Relaxed structures: R3m MoS2(0001) on R-3m Ba3V2O8(0001)

3 cells of MoS2(0001) on 1 of Ba3V2O8(0001), with [1-100] along [1-210]; the film is strained by +4.5% and +4.5% in the plane and −2.0% along its normal. The learned potential PET-MAD placed the film on the substrate, for up to three pairs of terminations. DFT then relaxed up to 6 Å on each side of the interface, with the rest of the substrate held and the rest of the film rigid, and the same atoms of each slab alone.

The interface (9 Ba, 12 Mo, 24 O, 24 S and 6 V atoms), relaxed in r2SCAN+rVV10:
75
Lattice="5.7508 0 0 -2.8754 4.9803 0 0 0 57.6" pbc="T T F"
Ba -2.87 4.979 6.978
O 2.853 0.064 7.427
O 4.268 2.442 7.437
O 1.503 2.477 7.44
V 2.876 1.658 8.028
O 2.874 4.974 9.445
Ba 0.001 3.327 9.518
O 2.877 1.642 9.74
V 0 0 11.155
O 0 1.615 11.722
O -1.476 4.173 11.722
O 1.476 4.173 11.722
Ba 2.875 1.66 12.296
Ba 0 3.32 13.928
O 1.399 0.808 14.502
O 4.352 0.808 14.502
O 2.875 3.365 14.502
V 0 0 15.085
O 0 3.32 16.53
Ba 2.875 1.66 16.66
O 0 0 16.789
V 0 3.32 18.234
O -1.399 2.512 18.817
O 1.399 2.512 18.817
O 0 4.936 18.817
Ba 0 0 19.392
Ba 2.875 1.66 21.023
O 0 1.705 21.597
O -1.399 4.128 21.597
O 1.399 4.128 21.597
V 0 3.32 22.167
O 2.856 1.634 23.619
Ba 0.006 0.011 23.801
O -0.009 3.311 23.875
V 2.868 1.655 25.329
O 1.559 0.744 25.939
O 4.321 0.985 25.923
O 2.731 3.255 25.909
Ba -0.01 3.316 26.358
S 0.821 1.644 29.35
S 3.691 3.309 29.345
S 0.821 4.974 29.35
Mo 2.736 1.65 30.861
Mo -0.141 3.309 30.866
Mo 2.737 4.968 30.86
S 0.819 1.647 32.374
S 3.693 3.309 32.375
S 0.819 4.97 32.374
S 4.649 1.647 35.397
S 1.773 3.308 35.397
S -1.102 4.968 35.397
Mo 0.817 1.647 36.913
Mo 3.692 3.307 36.913
Mo 0.817 4.967 36.913
S 4.649 1.645 38.429
S 1.774 3.305 38.429
S -1.101 4.965 38.429
S 2.732 1.647 41.474
S -0.144 3.308 41.474
S 2.732 4.968 41.474
Mo 4.65 1.647 42.989
Mo 1.775 3.307 42.989
Mo -1.1 4.967 42.989
S 2.733 1.645 44.505
S -0.143 3.305 44.505
S 2.733 4.965 44.505
S 0.813 1.651 47.521
S 3.689 3.311 47.521
S 0.813 4.971 47.521
Mo 2.731 1.648 49.037
Mo -0.144 3.308 49.037
Mo 2.731 4.969 49.037
S 0.814 1.648 50.552
S 3.689 3.308 50.552
S 0.814 4.968 50.552

The strained slab of R3m MoS2(0001) alone (12 Mo and 24 S atoms), relaxed in r2SCAN+rVV10:
36
Lattice="5.7508 0 0 -2.8754 4.9803 0 0 0 34.56" pbc="T T F"
S 0.798 1.642 6.682
S 3.673 3.302 6.682
S 0.798 4.963 6.682
Mo 2.715 1.642 8.194
Mo -0.161 3.302 8.194
Mo 2.715 4.962 8.194
S 0.798 1.643 9.704
S 3.673 3.303 9.704
S 0.798 4.963 9.704
S 4.629 1.642 12.729
S 1.754 3.302 12.729
S -1.122 4.962 12.729
Mo 0.797 1.641 14.245
Mo 3.672 3.301 14.245
Mo 0.797 4.961 14.245
S 4.63 1.64 15.761
S 1.754 3.3 15.761
S -1.121 4.96 15.761
S 2.712 1.642 18.805
S -0.163 3.302 18.805
S 2.712 4.962 18.805
Mo 4.631 1.641 20.321
Mo 1.756 3.301 20.321
Mo -1.12 4.961 20.321
S 2.713 1.64 21.837
S -0.162 3.3 21.837
S 2.713 4.96 21.837
S 0.794 1.646 24.852
S 3.669 3.306 24.852
S 0.794 4.966 24.852
Mo 2.712 1.643 26.368
Mo -0.164 3.303 26.368
Mo 2.712 4.963 26.368
S 0.794 1.643 27.884
S 3.67 3.303 27.884
S 0.794 4.963 27.884
